Relaxed surfaces of RhIrAg2S4 (P-3m1)

Miller indices refer to the conventional cell with roughly a = 3.6 Å, c = 14.3 Å. A slab's termination, or an adsorbate's site, needn't be the most stable one. Unless it was free, the lattice is the bulk crystal's, which may come from another functional.

A (10-10) slab (8 Ag, 4 Ir, 4 Rh and 16 S atoms), relaxed in r2SCAN:
32
Lattice="3.5531 0 0 0 14.252 0 0 0 25.6827" pbc="T T F"
S 0 8.332 7.289
S 0 13.036 7.374
Ag 0 10.684 7.582
Ir 1.777 7.201 8.277
Rh 1.777 14.174 8.352
S 0 5.937 9.239
S 0 1.221 9.271
Ag 0 3.576 9.595
Ag 1.777 10.682 9.875
S 1.777 8.295 10.255
S 1.777 13.05 10.303
Ir 0 7.168 11.273
Rh 0 14.213 11.293
Ag 1.777 3.569 12.1
S 1.777 1.191 12.303
S 1.777 5.957 12.3
S 0 8.295 13.383
S 0 13.061 13.38
Ag 0 10.683 13.583
Rh 1.777 0.039 14.39
Ir 1.777 7.084 14.409
S 0 1.202 15.38
S 0 5.957 15.428
Ag 0 3.57 15.808
Ag 1.777 10.676 16.088
S 1.777 8.315 16.444
S 1.777 13.031 16.412
Rh 0 0.078 17.331
Ir 0 7.051 17.406
Ag 1.777 3.568 18.1
S 1.777 1.216 18.309
S 1.777 5.92 18.394

A (10-11) slab (8 Ag, 4 Ir, 4 Rh and 16 S atoms), relaxed in r2SCAN with the first 10 atoms held:
32
Lattice="3.5531 0 0 1.7766 14.5804 0 0 0 27.4354" pbc="T T F"
Rh 3.553 12.632 11.963
S 3.553 6.388 12.713
Ag 3.553 8.715 13.216
S 1.777 13.58 13.217
Ir 1.777 5.017 13.466
Ag 3.553 1.319 13.717
S 3.553 11.035 13.716
S 3.553 3.646 14.22
Rh 1.777 11.983 14.97
S 1.777 5.739 15.721
S 3.553 11.824 7.994
Ag 3.553 9.484 8.641
Rh 1.777 12.919 9.044
S 1.777 7.022 9.787
S 3.553 14.171 10.104
Ir 3.553 5.695 10.542
Ag 1.777 9.206 10.798
S 1.777 11.629 10.867
Ag 1.777 1.839 10.954
S 1.777 4.245 11.192
Ag 1.777 8.094 16.008
S 3.553 12.927 16.193
Ir 3.553 4.349 16.509
S 1.777 10.349 16.703
Ag 1.777 0.608 17.075
S 1.777 3.038 17.25
Rh 3.553 11.433 17.877
S 3.553 5.173 18.771
S 1.777 12.35 19.061
Ag 3.553 0.119 19.331
Ir 1.777 3.68 19.384
S 3.553 2.359 20.093

A (01-12) slab (8 Ag, 4 Ir, 4 Rh and 16 S atoms), relaxed in r2SCAN:
32
Lattice="3.5531 0 0 0 15.524 0 0 0 25.6949" pbc="T T F"
S 0 5.64 7.586
S 1.777 14.093 8.266
Ag 1.777 3.796 8.592
Rh 0 15.509 8.723
Ir 1.777 6.446 8.911
S 1.777 1.506 9.053
Ag 1.777 12.159 9.566
S 0 7.292 9.989
S 1.777 9.895 10.103
Ag 0 4.894 10.827
S 0 15.283 10.973
Rh 1.777 1.211 11.43
Ir 0 9.026 11.388
Ag 0 13.007 11.734
S 0 2.74 11.907
S 1.777 8.286 12.797
S 0 10.898 12.898
S 1.777 0.919 13.788
Ag 1.777 6.177 13.961
Rh 0 2.449 14.265
Ir 1.777 10.158 14.307
S 1.777 3.901 14.722
Ag 1.777 14.29 14.868
S 0 9.288 15.592
S 1.777 11.891 15.706
Ag 0 7.025 16.129
S 0 2.153 16.642
Ir 0 12.738 16.784
Rh 1.777 3.674 16.972
Ag 0 15.388 17.103
S 0 5.091 17.429
S 1.777 13.543 18.109

A (01-13) slab (16 Ag, 8 Ir, 8 Rh and 32 S atoms), relaxed in r2SCAN:
64
Lattice="7.1063 0 0 -1.7766 16.9805 0 0 0 24.7307" pbc="T T F"
S 2.147 4.317 7.343
S 0.033 7.803 8.145
Ag 0.497 2.539 8.221
Ag 3.399 2.5 8.393
Ir 0.703 5.591 8.365
S 3.501 8.314 8.419
S 1.821 13.942 8.45
S 5.373 13.939 8.452
S 0.054 0.119 8.588
S 3.605 0.071 8.593
Rh 0.041 15.444 8.602
Rh 3.596 15.446 8.593
S 5.546 5.508 8.771
Ir 1.764 7.635 9.653
Ir 5.27 7.628 9.652
Ag 1.801 12.01 9.854
Ag 5.354 12.027 9.874
Ag 5.458 3.694 10.24
Ag 1.518 4.018 10.441
S 1.77 9.775 10.837
S 5.342 9.789 10.822
S 0.024 15.544 10.823
S 3.574 15.535 10.815
Rh 0.021 0.063 11.015
Rh 3.572 0.057 11.018
S 3.532 7.194 11.235
S 5.347 1.601 11.296
S 1.79 1.673 11.285
S -0.024 7.255 11.272
Ag 3.566 13.374 11.939
Ag 0.001 13.415 11.976
Ir 0.008 9.347 12.339
Ir 3.556 9.33 12.318
Ag -0.002 5.304 12.718
Ag 3.563 5.263 12.682
S 3.551 0.024 13.372
S -0.006 0.096 13.361
S 3.589 11.422 13.386
S 0.033 11.484 13.423
Rh 1.769 1.64 13.64
Rh 5.32 1.634 13.642
S -0.009 3.142 13.842
S 3.541 3.134 13.834
S 1.795 8.902 13.82
S 5.329 8.888 13.836
Ag 2.046 14.659 14.216
Ag 5.212 14.983 14.417
Ag 1.763 6.667 14.803
Ag 5.316 6.651 14.783
Ir 1.8 11.042 15.004
Ir 5.401 11.05 15.005
S 5.125 13.17 15.887
S 1.736 1.626 16.065
S 5.287 1.578 16.069
Rh -0.031 3.232 16.064
Rh 3.523 3.234 16.055
S 1.744 4.735 16.208
S 5.297 4.739 16.205
S 0.063 10.363 16.238
Ir 2.862 13.087 16.292
Ag 0.166 16.178 16.264
Ag 3.067 16.138 16.436
S 3.531 10.874 16.513
S 1.417 14.36 17.314
